Relaxed point defects in GeGa15Ti16Os16Ir16 (I-43m)

Each is one defect in a periodic cell, named by the atoms that it adds and removes. Nearby atoms may have rearranged, and its site needn't be the most stable one. Unless it was free, the lattice is the bulk crystal's, which may come from another functional.

One interstitial H atom (Ga15GeHIr16Os16Ti16), relaxed in r2SCAN with the lattice free:
65
Lattice="6.0623 6.0623 -6.1585 6.063 6.063 6.16 6.0927 -6.092 6.1592" pbc="T T T"
Ga 6.081 3.03 -3.074
Ti 9.095 3.048 -3.079
Ga 9.072 6.059 -3.081
Os 4.559 1.544 -1.526
Ir 7.588 1.526 -1.54
Os 7.568 4.549 -1.525
Ti 3.057 0.007 0
Ga 6.075 0.003 0
Ga 9.107 3.036 0
Ti 12.144 3.046 0.001
Ti 9.103 6.071 0.001
Ti 6.072 3.039 0.053
Os 4.561 -1.513 1.543
Ir 7.624 -1.517 1.518
Os 7.605 1.506 1.542
Ir 10.626 1.491 1.517
Os 13.635 1.469 1.523
Os 10.623 4.549 1.544
Ir 10.62 7.613 1.519
Os 13.643 7.594 1.543
Ir 4.55 1.507 1.562
Ir 13.643 4.538 1.563
Ir 7.607 4.558 1.563
H 10.637 -1.529 3.014
Ga 6.113 -3.021 3.078
Ti 9.184 -2.982 3.081
Ti 12.095 -0.071 3.106
Ti 6.09 -0.011 3.08
Ga 9.105 0.007 3.086
Ga 6.082 3.03 3.079
Ti 9.123 3.022 3.08
Ga 12.133 2.998 3.079
Ti 15.17 3.004 3.081
Ga 9.116 6.101 3.078
Ti 12.125 6.078 3.081
Ga 15.166 6.071 3.08
Os 4.584 -4.539 4.611
Ir 7.631 -4.535 4.626
Ir 4.56 -1.515 4.615
Os 7.619 -1.515 4.634
Os 4.549 1.505 4.602
Ir 7.6 1.515 4.62
Os 10.624 1.494 4.634
Ir 13.647 1.48 4.622
Ir 10.621 4.549 4.616
Os 13.641 4.537 4.603
Os 7.597 4.572 4.612
Ir 10.637 -1.529 4.853
Ti 6.075 3.021 6.102
Ga 15.175 3.009 6.103
Ti 15.157 6.064 6.103
Ga 9.114 -3.052 6.219
Ga 6.078 0.002 6.159
Ti 9.113 -0.002 6.213
Ga 12.163 -0.004 6.217
Ga 9.11 3.033 6.159
Ti 12.145 3.029 6.16
Os 16.716 4.55 7.483
Ir 10.632 1.533 7.722
Os 13.692 1.526 7.697
Ir 7.566 4.552 7.677
Os 10.638 -1.528 7.772
Ti 12.17 0.004 9.223
Ir 10.639 -1.527 10.706
Ge 12.166 0 12.258
